Relaxed point defects in Ga2NaKO4 (I-4)

Each is one defect in a periodic cell, named by the atoms that it adds and removes. Nearby atoms may have rearranged, and its site needn't be the most stable one. Unless it was free, the lattice is the bulk crystal's, which may come from another functional.

One O vacancy (Ga16K8Na8O31, charge +2), loosely relaxed in r2SCAN:
63
Lattice="5.4353 5.4353 -7.5737 5.4353 5.4353 7.5737 5.4353 -5.4353 -7.5737" pbc="T T T"
O 9.762 1.804 -12.077
Ga 8.179 2.634 -11.367
O 8.979 -1.475 -10.279
Ga 8.117 -0.047 -9.49
K 10.814 2.705 -9.319
O 6.742 4.597 -8.531
O 6.826 -0.874 -8.448
O 9.353 0.8 -8.415
Na 13.493 2.631 -7.777
Ga 10.846 0.029 -7.597
Ga 5.472 -0.051 -7.52
Na 8.164 2.75 -7.369
O 6.288 1.43 -6.781
O 11.665 1.509 -6.833
O 10 4.136 -6.558
O 4.739 -1.468 -6.527
K 7.919 5.721 -5.878
K 8.144 0.025 -5.718
Ga 5.422 2.686 -5.747
Ga 10.915 2.757 -5.702
K 13.656 5.453 -5.75
Ga 5.379 -2.327 -5.107
O 6.746 3.622 -4.835
O 9.619 1.916 -4.702
O 12.248 3.531 -4.688
O 4.251 1.895 -4.566
O 9.604 7.446 -4.531
O 6.862 -1.729 -4.316
Na 10.809 5.347 -4.103
Ga 8.174 2.808 -3.949
Ga 2.754 2.676 -3.795
Na 5.427 0.176 -3.498
Na 5.469 5.321 -3.515
Ga 8.298 8.236 -3.508
O 12.83 6.532 -3.16
O 7.4 1.329 -3.103
O 3.575 -1.339 -2.99
O 8.953 4.212 -3.032
O 7.39 6.838 -2.745
O 9.189 -1.284 -2.419
Ga 2.653 -0.049 -1.999
K 10.833 2.7 -2.036
Ga 8.056 0.162 -1.885
K 5.564 2.618 -1.862
Ga 8.164 5.399 -1.877
K 11.016 7.728 -1.942
O 6.692 -0.673 -1.004
O 3.865 0.804 -0.881
O 6.806 4.61 -0.909
O 9.357 0.917 -0.748
O 9.406 6.102 -0.724
Ga 10.407 10.298 -0.65
Na 3.064 2.984 -0.445
Ga 5.326 0.05 0.015
Na 8.153 2.813 0.184
O 9.869 9.198 0.674
O 6.196 1.454 0.842
O 4.647 4.066 0.924
K 8.158 5.542 1.843
Ga 5.448 2.743 1.915
O 6.846 3.5 2.852
Na 5.478 5.426 3.581
O 7.292 6.639 4.504

One O vacancy (Ga16K8Na8O31, charge +1, atomic moments summing to 0.6 μB), loosely relaxed in r2SCAN:
63
Lattice="5.4353 5.4353 -7.5737 5.4353 5.4353 7.5737 5.4353 -5.4353 -7.5737" pbc="T T T"
O 9.8 1.893 -12.106
O 8.997 -1.432 -10.315
Ga 8.142 -0.002 -9.52
K 10.82 2.689 -9.457
O 6.813 -0.805 -8.513
O 6.674 4.652 -8.473
O 9.377 0.807 -8.412
Na 8.404 -2.433 -7.936
Na 13.469 2.637 -7.816
Ga 10.855 0.014 -7.596
Ga 5.466 -0.033 -7.517
Na 8.171 2.778 -7.432
O 6.291 1.463 -6.792
O 11.673 1.487 -6.814
O 9.993 4.099 -6.565
O 4.756 -1.397 -6.486
K 7.977 5.691 -5.823
K 8.127 0.026 -5.719
Ga 5.411 2.691 -5.736
Ga 10.912 2.74 -5.695
K 13.659 5.489 -5.694
Ga 5.686 -2.655 -5.493
O 6.744 3.611 -4.821
O 9.627 1.894 -4.676
O 12.239 3.536 -4.687
O 4.242 1.896 -4.552
O 9.672 7.447 -4.474
O 6.87 -1.759 -4.323
Na 10.837 5.347 -4.035
Ga 8.164 2.778 -3.939
Ga 2.825 -2.734 -3.837
Ga 2.749 2.694 -3.783
Na 5.38 -0.023 -3.715
Na 5.486 5.371 -3.593
Ga 8.294 8.234 -3.533
O 12.876 6.598 -3.178
O 7.352 1.286 -3.149
O 8.954 4.17 -3.01
O 3.484 -1.319 -2.836
O 7.42 6.81 -2.752
O 9.172 -1.284 -2.388
K 11.048 7.776 -1.951
Ga 2.607 0.003 -1.909
Ga 7.997 0.142 -1.901
K 5.528 2.582 -1.878
K 10.814 2.689 -1.933
Ga 8.173 5.382 -1.868
O 6.643 -0.697 -1.01
O 6.82 4.583 -0.892
O 3.811 0.845 -0.776
O 9.26 0.921 -0.735
O 9.414 6.135 -0.748
Ga 10.34 10.325 -0.602
Ga 5.299 0.038 0.024
Na 8.179 2.822 0.278
O 9.819 9.2 0.714
O 6.191 1.428 0.858
O 4.64 4.057 0.931
K 8.188 5.558 1.836
Ga 5.466 2.741 1.92
O 6.887 3.527 2.802
Na 5.507 5.424 3.605
O 7.28 6.687 4.558

One K vacancy (Ga16K7Na8O32, charge -1), relaxed in r2SCAN:
63
Lattice="5.4353 5.4353 -7.5737 5.4353 5.4353 7.5737 5.4353 -5.4353 -7.5737" pbc="T T T"
O 9.534 1.939 -12.277
Ga 8.143 2.699 -11.322
Ga 13.591 2.737 -11.329
Na 10.712 0.528 -10.802
O 8.927 -1.301 -10.518
Ga 8.128 -0.026 -9.467
O 9.587 0.793 -8.661
O 12.145 4.643 -8.668
O 6.917 -0.839 -8.354
O 6.852 4.657 -8.413
Na 13.068 2.567 -8.132
Na 8.664 2.872 -8.121
Ga 5.452 0 -7.55
Na 8.166 -2.703 -7.485
Ga 16.284 5.436 -7.549
O 6.252 -3.977 -6.766
O 6.252 1.452 -6.752
O 11.655 1.384 -6.66
O 10.093 4.055 -6.657
Ga 5.431 -2.716 -5.71
K 8.115 0.066 -5.663
Ga 5.433 2.718 -5.682
Ga 10.871 2.717 -5.656
K 8.085 5.4 -5.706
K 13.62 5.372 -5.656
O 6.768 -1.933 -4.711
O 9.555 7.333 -4.663
O 4.165 1.899 -4.615
O 9.609 1.896 -4.601
O 6.702 3.538 -4.616
O 12.13 3.537 -4.595
Na 10.849 5.448 -3.884
Ga 8.152 2.737 -3.818
Na 5.585 -0.521 -3.233
O 8.988 4.202 -3.01
O 9.009 -1.258 -2.937
O 7.377 1.303 -2.945
O 12.726 6.69 -2.934
O 3.506 -1.441 -2.697
O 7.358 6.876 -2.704
K 5.433 2.718 -2.031
Ga 2.69 0.02 -1.894
Ga 8.172 0.024 -1.897
K 10.867 2.719 -1.895
Ga 8.175 5.416 -1.898
K 10.867 8.154 -1.759
O 3.974 0.859 -0.858
O 6.891 4.579 -0.861
O 9.387 0.837 -0.786
O 9.451 6.211 -0.847
Ga 5.417 0.007 -0.041
Ga 5.452 5.431 -0.039
Na 8.133 2.704 0.086
O 10.044 3.975 0.801
O 10.048 9.423 0.827
O 6.255 1.408 0.863
O 4.616 4.032 0.869
Ga 5.434 2.717 1.89
K 8.216 5.468 1.872
O 6.745 3.535 2.917
Na 5.446 5.419 3.689
Ga 8.151 8.131 3.761
O 7.311 6.667 4.566

One Ga vacancy (Ga15K8Na8O32, charge -3), relaxed in r2SCAN:
63
Lattice="5.4353 5.4353 -7.5737 5.4353 5.4353 7.5737 5.4353 -5.4353 -7.5737" pbc="T T T"
O 9.577 1.887 -12.273
Na 10.869 0.001 -11.443
Ga 13.541 2.701 -11.27
O 9.016 -1.264 -10.387
K 10.688 2.751 -9.566
Ga 8.122 0.088 -9.497
O 12.171 4.579 -8.567
O 6.805 -0.76 -8.545
O 9.414 0.828 -8.389
O 7.392 4.264 -8.41
Na 13.447 2.626 -7.88
Ga 5.432 0.002 -7.568
Ga 10.866 0 -7.577
Na 8.244 2.582 -7.267
O 11.694 1.454 -6.765
O 6.604 -3.473 -6.748
O 6.292 1.305 -6.579
O 10.104 4.061 -6.604
K 7.93 5.44 -6.077
K 13.808 5.434 -6.079
Ga 10.955 2.744 -5.656
Ga 5.506 -2.635 -5.639
K 8.119 -0.182 -5.586
Ga 5.362 2.635 -5.636
O 9.605 1.853 -4.76
O 6.726 3.551 -4.698
O 12.257 3.555 -4.635
O 9.486 7.316 -4.629
O 6.592 -1.871 -4.31
O 4.277 1.869 -4.307
Ga 8.168 2.671 -3.878
Na 5.433 -0.002 -3.792
Na 10.868 5.432 -3.79
Na 10.868 0.001 -3.701
Ga 2.763 2.736 -3.698
O 3.564 -1.156 -3.268
O 7.303 1.155 -3.27
O 12.748 6.818 -2.952
O 8.983 -1.293 -2.872
O 8.988 4.051 -2.945
O 7.287 6.699 -2.816
K 5.615 2.682 -1.991
Ga 2.799 -0.072 -1.938
Ga 8.066 0.072 -1.938
Ga 8.177 5.349 -1.92
K 10.865 2.502 -1.502
K 10.871 8.368 -1.499
O 4.128 0.858 -0.993
O 9.487 6.201 -0.962
O 8.906 1.175 -0.836
O 6.885 4.608 -0.814
Na 2.851 2.815 -0.315
Ga 5.432 0.001 -0.004
Na 8.053 2.857 0.308
O 4.605 3.98 0.807
O 9.697 8.909 0.833
O 6.199 1.375 0.968
O 10.011 4.133 0.995
Ga 5.346 2.691 1.918
K 8.183 5.619 1.988
O 6.696 3.584 2.812
Ga 8.134 2.765 3.693
O 7.321 6.731 4.698

One Ga vacancy (Ga15K8Na8O32, charge -2, atomic moments summing to 0.8 μB), relaxed in r2SCAN:
63
Lattice="5.4353 5.4353 -7.5737 5.4353 5.4353 7.5737 5.4353 -5.4353 -7.5737" pbc="T T T"
O 9.577 1.884 -12.263
Na 10.868 0.001 -11.4
Ga 13.556 2.7 -11.279
O 9.001 -1.269 -10.398
K 10.719 2.737 -9.563
Ga 8.122 0.077 -9.484
O 12.187 4.576 -8.554
O 6.816 -0.774 -8.515
O 9.418 0.831 -8.395
O 7.326 4.32 -8.375
Na 13.457 2.622 -7.866
Ga 5.432 0.001 -7.564
Ga 10.867 0 -7.577
Na 8.248 2.592 -7.285
O 6.543 -3.542 -6.782
O 11.697 1.45 -6.761
O 6.293 1.319 -6.592
O 10.092 4.052 -6.632
K 13.763 5.424 -6
K 7.972 5.451 -6.002
Ga 5.476 -2.649 -5.654
Ga 5.393 2.651 -5.653
Ga 10.945 2.744 -5.669
K 8.132 -0.15 -5.587
O 9.599 1.868 -4.751
O 6.725 3.555 -4.69
O 12.246 3.556 -4.648
O 9.495 7.316 -4.642
O 6.617 -1.887 -4.382
O 4.25 1.888 -4.384
Ga 8.171 2.688 -3.869
Na 5.434 0.001 -3.79
Na 10.867 5.432 -3.794
Na 10.867 0.001 -3.742
Ga 2.748 2.739 -3.708
O 3.545 -1.182 -3.195
O 7.323 1.184 -3.194
O 8.987 -1.292 -2.88
O 8.989 4.063 -2.933
O 12.746 6.806 -2.94
O 7.302 6.706 -2.826
K 5.583 2.696 -1.989
Ga 2.783 -0.042 -1.923
Ga 8.082 0.044 -1.921
Ga 8.178 5.36 -1.907
K 10.854 2.543 -1.577
K 10.883 8.325 -1.575
O 4.114 0.858 -0.981
O 9.48 6.213 -0.935
O 8.976 1.115 -0.797
O 6.882 4.605 -0.82
Na 2.841 2.815 -0.294
Ga 5.433 0 -0.009
Na 8.051 2.846 0.289
O 4.602 3.984 0.812
O 9.753 8.977 0.797
O 6.21 1.385 0.94
O 10.009 4.116 0.98
Ga 5.356 2.692 1.905
K 8.169 5.586 1.986
O 6.701 3.57 2.822
Ga 8.13 2.75 3.703
O 7.318 6.729 4.688

One interstitial O atom (Ga16K8Na8O33, charge -2), loosely relaxed in r2SCAN:
65
Lattice="5.4353 5.4353 -7.5737 5.4353 5.4353 7.5737 5.4353 -5.4353 -7.5737" pbc="T T T"
O 9.656 1.855 -12.082
Ga 13.541 2.694 -11.363
Ga 8.181 2.615 -11.256
Ga 8.32 -2.296 -11.146
Na 10.279 0.032 -10.753
O 8.669 -1.345 -9.628
K 10.906 2.677 -9.406
Ga 7.756 0.224 -8.879
O 12.152 4.676 -8.42
O 9.418 0.944 -8.25
O 6.664 -1.046 -7.978
O 6.678 1.457 -7.744
Na 8.212 -2.588 -7.574
Ga 10.829 0.078 -7.462
Na 8.322 2.862 -7.375
Ga 10.785 5.45 -7.428
Ga 5.31 0.076 -7.316
O 6.171 -4.1 -6.758
O 11.769 1.551 -6.744
O 10.093 4.088 -6.402
Ga 5.357 -2.762 -5.752
Ga 5.508 2.718 -5.754
K 13.74 5.439 -5.811
K 7.958 0.184 -5.668
O 5.103 0.929 -5.621
Ga 11.025 2.73 -5.526
K 7.983 5.494 -5.458
O 7.285 3.063 -5.326
O 6.732 -1.977 -4.744
O 9.608 7.335 -4.562
O 12.258 3.694 -4.541
O 9.867 1.787 -4.42
O 4.524 3.486 -4.34
Ga 8.282 2.612 -3.858
Na 5.477 -0.226 -3.779
Na 10.898 5.432 -3.808
O 2.412 1.388 -3.245
O 7.296 1.284 -2.995
O 12.821 6.537 -2.971
O 8.884 4.086 -2.916
O 7.303 6.678 -2.944
O 3.546 -1.37 -2.784
O 8.83 -1.331 -2.825
Ga 2.728 0.088 -1.997
K 10.861 8.079 -1.985
Ga 8.044 0.031 -1.868
K 11 2.638 -1.899
Ga 8.09 5.395 -1.858
K 5.376 2.606 -1.827
O 6.695 4.631 -0.895
O 9.245 0.883 -0.779
O 9.324 6.214 -0.805
O 3.834 0.738 -0.656
Ga 10.778 0.008 -0.154
Na 8.054 2.789 -0.051
Na 8.219 8.132 -0.133
O 10.181 9.264 0.495
O 6.214 1.499 0.858
O 9.781 3.861 0.875
O 4.633 4.157 1.128
Ga 5.455 2.752 1.988
K 8.123 5.501 2.021
O 6.776 3.486 3.033
Na 5.425 5.264 3.929
O 6.463 5.04 6.03

One interstitial K atom (Ga16K9Na8O32, charge +1), relaxed in r2SCAN:
65
Lattice="5.4353 5.4353 -7.5737 5.4353 5.4353 7.5737 5.4353 -5.4353 -7.5737" pbc="T T T"
O 9.669 1.94 -12.241
Na 10.841 0.084 -11.325
O 8.956 -1.267 -10.53
Ga 8.116 -0.024 -9.451
K 10.768 2.475 -8.866
O 6.897 4.7 -8.568
O 6.741 -0.807 -8.516
O 12.288 4.638 -8.456
O 9.291 0.649 -8.211
Na 8.018 2.748 -7.679
Na 8.145 -2.634 -7.519
Ga 10.789 -0.062 -7.384
O 6.312 -3.909 -6.857
O 10 4.028 -6.767
O 6.181 1.518 -6.743
O 11.511 1.431 -6.536
Ga 5.341 2.952 -5.909
Ga 5.475 -2.689 -5.778
K 8.143 0.101 -5.715
K 13.63 5.434 -5.66
K 8.12 5.464 -5.67
Ga 10.734 2.814 -5.581
O 6.893 -1.95 -4.85
O 9.454 1.991 -4.552
O 6.529 3.569 -4.636
O 11.951 3.695 -4.513
O 9.693 7.252 -4.499
K 5.197 0.471 -4.379
Na 10.871 0.03 -3.861
Ga 13.48 2.849 -3.891
Ga 7.988 2.782 -3.752
Ga 2.838 -2.682 -3.746
Na 10.838 5.495 -3.539
O 8.909 -1.186 -2.986
Na 6.07 -1.323 -2.914
O 7.217 1.329 -2.882
O 8.781 4.234 -2.918
O 3.743 -1.321 -2.824
O 12.865 6.808 -2.845
O 7.238 6.911 -2.847
K 10.856 2.768 -2.11
K 10.853 8.244 -1.953
Ga 2.819 0.05 -1.938
Ga 8.174 0.102 -1.867
Ga 8.045 5.55 -1.867
K 5.407 2.828 -1.766
O 9.443 1.015 -0.937
O 9.407 6.33 -0.91
O 4.025 0.895 -0.833
O 6.818 4.733 -0.744
Ga 10.923 0.167 -0.194
Ga 10.82 5.505 -0.057
Ga 5.439 0.048 0.028
Na 8.179 2.807 -0.008
Na 8.2 8.175 0.138
O 10.058 9.616 0.548
O 6.313 1.445 0.873
O 10.05 4.143 0.95
O 4.61 3.935 1.048
K 8.026 5.465 1.811
Ga 5.522 2.657 2.012
O 9.156 7.765 2.318
O 6.804 3.545 3.009
Ga 2.808 2.719 3.751
O 7.478 6.704 4.471

One interstitial Na atom (Ga16K8Na9O32, charge +1), relaxed in r2SCAN:
65
Lattice="5.4353 5.4353 -7.5737 5.4353 5.4353 7.5737 5.4353 -5.4353 -7.5737" pbc="T T T"
O 9.579 1.888 -12.283
Na 10.856 0.01 -11.433
O 8.976 -1.265 -10.591
Ga 8.138 0.006 -9.547
K 10.804 2.639 -9.418
O 6.826 -0.84 -8.558
O 12.262 4.637 -8.467
O 9.362 0.788 -8.413
O 6.922 4.589 -8.442
Ga 10.836 -0.003 -7.611
Na 13.568 2.719 -7.636
Na 8.107 2.69 -7.507
Ga 10.873 5.429 -7.475
O 6.319 -4.006 -6.754
O 11.618 1.474 -6.797
O 10.003 4.01 -6.693
O 6.19 1.306 -6.646
Ga 5.45 -2.755 -5.732
K 8.215 -0.044 -5.725
Ga 5.404 2.712 -5.717
Ga 10.832 2.71 -5.676
K 13.621 5.388 -5.686
K 8.148 5.441 -5.597
Na 5.221 -0.072 -4.971
O 4.097 1.878 -4.699
O 6.689 3.507 -4.668
O 12.128 3.524 -4.653
O 6.648 -1.846 -4.622
O 9.562 1.872 -4.629
O 9.546 7.388 -4.633
Ga 8.104 -2.675 -3.788
Na 10.868 0.015 -3.768
Ga 8.129 2.715 -3.798
Ga 13.567 2.713 -3.807
Na 10.878 5.461 -3.825
O 3.594 -1.23 -3.063
O 8.942 4.188 -3.009
O 7.276 6.744 -2.973
O 12.781 6.758 -2.988
O 8.951 -1.249 -2.942
O 7.344 1.332 -2.84
Na 5.538 -0.046 -2.656
K 10.813 2.708 -1.983
Ga 8.126 5.46 -1.954
K 10.871 8.179 -1.967
Ga 2.73 -0.018 -1.94
K 5.428 2.825 -1.898
Ga 8.206 0.023 -1.846
O 4.121 0.765 -0.985
O 9.43 6.28 -0.932
O 9.469 0.832 -0.799
O 6.885 4.656 -0.849
Na 2.724 2.692 -0.123
Ga 10.852 5.416 -0.145
Ga 0.056 -0.013 -0.019
Na 8.132 2.707 0.004
O 4.623 3.951 0.767
O 10.061 4.031 0.85
O 10.072 9.406 0.767
O 6.258 1.405 0.941
K 8.016 5.456 1.757
Ga 5.417 2.737 1.907
O 6.701 3.584 2.931
Ga 8.165 2.745 3.717
O 7.326 6.733 4.66

One interstitial Ga atom (Ga17K8Na8O32, charge +3), loosely relaxed in r2SCAN:
65
Lattice="5.4353 5.4353 -7.5737 5.4353 5.4353 7.5737 5.4353 -5.4353 -7.5737" pbc="T T T"
O 9.527 1.88 -12.232
Na 10.854 0.006 -11.344
O 9.011 -1.393 -10.651
Ga 8.124 -0.092 -9.634
K 10.799 2.688 -9.382
O 6.832 -0.913 -8.555
O 9.346 0.75 -8.557
O 12.255 4.68 -8.437
O 6.898 4.579 -8.325
Ga 10.849 0.003 -7.77
Na 8.266 2.747 -7.573
Na 13.5 2.772 -7.607
Ga 5.471 5.414 -7.493
Ga 10.863 5.429 -7.428
O 11.556 1.481 -6.932
O 6.266 -3.932 -6.688
O 10.031 4.024 -6.592
O 6.175 1.118 -6.493
K 8.423 -0.034 -5.759
Ga 5.348 -2.758 -5.665
Ga 10.871 2.654 -5.698
K 13.623 5.375 -5.684
Ga 5.497 2.715 -5.647
K 8.129 5.469 -5.625
Ga 5.352 -0.033 -5.21
O 12.349 3.31 -4.826
O 6.396 -1.501 -4.574
O 4.4 1.499 -4.569
O 9.635 1.884 -4.562
O 6.747 3.519 -4.635
Na 10.893 5.438 -4.055
Ga 8.04 -2.527 -3.781
Ga 2.773 2.546 -3.786
Ga 8.206 2.766 -3.755
Ga 13.52 8.132 -3.803
Na 10.853 0.008 -3.695
O 9.035 4.29 -3.062
O 3.533 -1.313 -2.974
O 8.904 -1.146 -2.964
O 12.696 6.644 -3.035
O 7.242 6.864 -3.04
O 7.388 1.433 -2.755
Na 5.492 0.023 -2.607
Ga 8.15 5.553 -2.053
K 10.837 2.635 -2.033
K 10.847 8.248 -2.047
Ga 2.711 -0.078 -1.859
Ga 8.193 0.08 -1.793
K 5.425 2.794 -1.825
O 6.919 4.7 -0.993
O 9.437 6.358 -0.957
O 4.078 0.742 -0.911
O 9.465 0.824 -0.703
Ga 10.852 5.43 -0.333
Na 7.979 2.66 -0.073
Na 2.772 2.633 -0.041
O 4.707 3.95 0.629
O 10.078 9.33 0.857
O 6.228 1.384 1.032
O 10.061 4.252 1.035
K 7.821 5.448 1.796
Ga 5.382 2.784 1.877
O 3.894 2.151 2.747
O 6.615 3.556 3.013
O 7.35 6.623 4.643

One interstitial Ga atom (Ga17K8Na8O32, charge +1), loosely relaxed in r2SCAN:
65
Lattice="5.4353 5.4353 -7.5737 5.4353 5.4353 7.5737 5.4353 -5.4353 -7.5737" pbc="T T T"
O 9.504 1.658 -12.455
Na 10.735 -0.043 -11.181
O 8.917 -1.572 -10.387
Ga 8.146 -0.156 -9.447
K 10.906 2.737 -9.279
O 9.531 0.682 -8.555
O 7.029 4.525 -8.647
O 6.888 -0.911 -8.324
O 12.411 4.592 -8.292
Na 8.166 2.632 -7.722
Ga 5.501 0.008 -7.512
Ga 10.874 0.063 -7.444
O 6.383 -4.047 -6.97
O 6.347 1.494 -6.797
O 9.939 4.035 -6.812
O 11.585 1.526 -6.606
O 4.746 -1.332 -6.391
Ga 5.416 -3.002 -5.859
Ga 5.398 2.779 -5.889
K 13.552 5.205 -5.881
K 8.059 -0.092 -5.608
Ga 10.686 2.81 -5.642
K 8.032 5.32 -5.567
O 3.764 2.207 -5.203
O 6.606 -2.222 -4.654
O 9.37 1.942 -4.667
O 9.509 7.266 -4.606
O 6.445 3.418 -4.479
O 11.907 3.627 -4.518
Ga 5.297 -0.727 -4.313
Ga 13.404 2.717 -3.932
Ga 13.583 7.925 -3.903
Na 10.772 0.006 -3.843
Ga 8.023 2.751 -3.688
Na 10.797 5.488 -3.727
Ga 8.107 8.071 -3.715
Na 5.175 1.726 -3.372
O 3.661 -1.485 -3.191
O 8.828 -1.223 -3.065
O 8.889 4.212 -2.958
O 12.797 6.562 -2.936
O 7.289 6.71 -2.78
O 7.309 1.577 -2.46
Ga 2.834 -0.116 -2.159
K 10.897 2.762 -2.069
K 10.847 8.141 -2.002
Ga 8.124 0.013 -1.88
Ga 8.163 5.432 -1.791
K 5.406 2.962 -1.278
O 4.18 0.744 -1.233
O 9.591 0.813 -1.071
O 9.534 6.206 -0.844
O 6.988 4.706 -0.574
Na 8.113 2.54 -0.179
Ga 5.429 -0.021 -0.077
Na 2.722 2.641 -0.114
Na 8.22 8.017 0.156
O 10.173 9.468 0.55
O 6.155 1.42 0.857
O 4.622 4.053 0.992
K 8.014 5.362 1.883
Ga 5.379 2.673 1.974
O 6.676 3.413 3.037
O 7.352 6.575 4.409
Ga 5.59 5.402 7.281

One interstitial Ga atom (Ga17K8Na8O32, charge +2, atomic moments summing to 0.7 μB), loosely relaxed in r2SCAN:
65
Lattice="5.4353 5.4353 -7.5737 5.4353 5.4353 7.5737 5.4353 -5.4353 -7.5737" pbc="T T T"
O 9.529 1.691 -12.445
Na 10.735 -0.048 -11.13
O 8.901 -1.586 -10.383
Ga 8.132 -0.164 -9.457
K 10.888 2.737 -9.259
O 9.512 0.68 -8.572
O 7.037 4.528 -8.638
O 6.859 -0.905 -8.327
O 12.416 4.584 -8.29
Na 8.171 2.619 -7.667
Ga 5.513 0.053 -7.518
Ga 10.86 0.07 -7.468
O 6.411 -4.027 -6.976
O 9.932 4.054 -6.813
O 6.358 1.479 -6.718
O 11.575 1.545 -6.654
O 4.796 -1.254 -6.263
Ga 5.449 -3.019 -5.856
Ga 5.405 2.79 -5.851
K 13.553 5.239 -5.881
Ga 10.693 2.818 -5.662
K 8.083 -0.1 -5.58
K 8.034 5.317 -5.543
O 3.827 2.091 -5.144
O 9.382 1.951 -4.679
O 6.568 -2.166 -4.579
O 11.943 3.62 -4.556
O 9.489 7.286 -4.617
Ga 5.177 -0.867 -4.384
O 6.441 3.429 -4.444
Na 10.764 0.009 -3.868
Ga 13.417 2.699 -3.944
Ga 13.574 7.928 -3.925
Na 10.799 5.48 -3.76
Ga 8.029 2.744 -3.698
Ga 8.12 8.085 -3.678
Na 5.185 1.67 -3.352
O 3.687 -1.411 -3.272
O 8.858 -1.222 -3.045
O 8.888 4.197 -2.941
O 12.809 6.578 -2.942
O 7.285 6.717 -2.783
O 7.296 1.499 -2.54
Ga 2.815 -0.086 -2.151
K 10.901 2.75 -2.104
K 10.857 8.139 -2.002
Ga 8.147 0.001 -1.856
Ga 8.16 5.434 -1.798
O 4.225 0.725 -1.3
K 5.415 2.967 -1.304
O 9.579 0.834 -1.014
O 9.525 6.204 -0.827
O 6.978 4.707 -0.591
Na 8.057 2.526 -0.217
Na 2.746 2.66 -0.153
Ga 5.436 -0.022 -0.08
Na 8.216 8.024 0.164
O 10.176 9.469 0.584
O 6.147 1.431 0.842
O 4.623 4.063 0.981
K 7.943 5.366 1.836
Ga 5.368 2.68 1.962
O 6.677 3.413 3.027
O 7.334 6.566 4.393
Ga 5.59 5.4 7.297

O in place of one K atom (Ga16K7Na8O33, charge +1), loosely relaxed in r2SCAN:
64
Lattice="5.4353 5.4353 -7.5737 5.4353 5.4353 7.5737 5.4353 -5.4353 -7.5737" pbc="T T T"
O 9.752 1.898 -12.078
Ga 8.287 2.604 -11.284
Na 10.793 0.43 -10.639
O 8.999 -1.331 -10.474
Ga 8.158 -0.094 -9.407
O 10.347 3.678 -9.438
O 9.49 0.761 -8.456
O 6.763 4.544 -8.52
O 6.876 -0.915 -8.381
Na 8.366 2.731 -7.712
Ga 5.451 -0.077 -7.537
Na 8.099 -2.579 -7.231
O 6.109 -4.093 -6.877
O 6.259 1.379 -6.739
O 11.723 1.479 -6.719
O 10.031 4.091 -6.503
K 8.227 0.085 -5.784
Ga 5.487 -2.809 -5.722
Ga 5.417 2.68 -5.733
Ga 10.924 2.72 -5.624
K 13.693 5.41 -5.565
K 7.998 5.545 -5.574
O 7.014 -2.063 -4.999
O 6.748 3.518 -4.775
O 4.232 1.85 -4.577
O 9.664 1.86 -4.571
O 12.201 3.53 -4.581
O 9.749 7.294 -4.565
Na 5.565 -0.059 -3.973
Ga 8.172 2.763 -3.914
Ga 2.778 2.687 -3.794
Na 10.884 5.347 -3.816
Ga 8.231 8.103 -3.818
O 7.31 1.287 -3.103
O 8.986 4.144 -2.992
O 9.001 -1.323 -2.925
O 12.838 6.676 -2.876
O 3.729 -1.24 -2.691
O 7.423 6.858 -2.747
Ga 8.287 0.123 -2.179
K 5.418 2.611 -1.908
K 10.879 2.624 -1.904
Ga 8.183 5.39 -1.911
K 10.865 8.008 -1.87
Ga 2.589 0.154 -1.726
O 5.827 -0.669 -1.591
O 6.841 4.59 -0.927
O 9.223 0.741 -0.783
O 9.439 6.134 -0.802
O 3.688 0.996 -0.543
Na 7.985 7.953 -0.425
Na 8.148 2.752 0.029
Ga 5.497 5.468 0.006
Ga 10.745 10.733 -0.035
Ga 5.151 0.089 0.115
O 9.922 9.275 0.723
O 6.299 1.369 0.78
O 10.052 3.958 0.937
O 4.802 4.082 1.056
K 8.198 5.497 1.824
Ga 5.583 2.674 1.94
O 6.963 3.47 2.939
Na 5.561 5.343 3.542
O 7.361 6.606 4.509

O in place of one K atom (Ga16K7Na8O33, charge -1), loosely relaxed in r2SCAN:
64
Lattice="5.4353 5.4353 -7.5737 5.4353 5.4353 7.5737 5.4353 -5.4353 -7.5737" pbc="T T T"
O 9.541 1.881 -12.306
Na 10.684 0.737 -10.663
O 8.944 -1.293 -10.507
O 10 3.789 -9.65
Ga 8.125 -0.053 -9.439
O 9.539 0.758 -8.565
O 6.921 4.591 -8.451
O 12.346 4.598 -8.399
O 6.9 -0.869 -8.349
Na 13.023 2.486 -8.14
Na 8.679 2.823 -8.004
Ga 10.834 5.361 -7.663
Ga 5.487 5.394 -7.566
Ga 5.433 -0.049 -7.538
Na 8.167 -2.693 -7.417
O 6.301 -4.012 -6.783
O 6.24 1.372 -6.703
O 11.64 1.365 -6.633
O 10.074 4.069 -6.566
K 13.628 5.301 -5.805
Ga 5.449 -2.764 -5.731
K 8.174 0.062 -5.683
Ga 5.462 2.68 -5.659
Ga 10.882 2.71 -5.626
K 8.07 5.386 -5.605
O 6.809 -1.958 -4.781
O 4.195 1.872 -4.573
O 6.755 3.446 -4.605
O 12.161 3.537 -4.594
O 9.584 7.307 -4.637
O 9.654 1.854 -4.545
Na 10.867 5.415 -3.943
Ga 13.545 8.045 -3.86
Ga 2.74 2.706 -3.802
Ga 8.185 2.672 -3.771
Ga 8.166 8.157 -3.772
Na 5.63 -0.28 -3.557
O 3.423 -1.258 -3.014
O 9.011 -1.277 -2.951
O 9.004 4.16 -2.985
O 7.381 1.256 -2.876
O 12.748 6.7 -2.896
O 7.385 6.833 -2.741
K 5.446 2.733 -2.006
K 10.89 2.708 -1.901
Ga 8.185 5.387 -1.9
Ga 8.204 -0.029 -1.847
Ga 2.701 0.105 -1.847
K 10.851 8.118 -1.743
O 9.483 0.802 -0.818
O 3.964 0.91 -0.806
O 6.894 4.585 -0.841
O 9.434 6.185 -0.816
Na 8.124 2.659 0.036
Ga 5.448 5.404 -0.002
O 6.242 1.378 0.826
O 10.023 3.926 0.811
O 10.141 9.387 0.823
O 4.611 3.996 0.876
Ga 5.43 2.662 1.858
K 8.216 5.467 1.865
O 6.744 3.511 2.875
Na 5.456 5.382 3.716
O 7.312 6.681 4.565
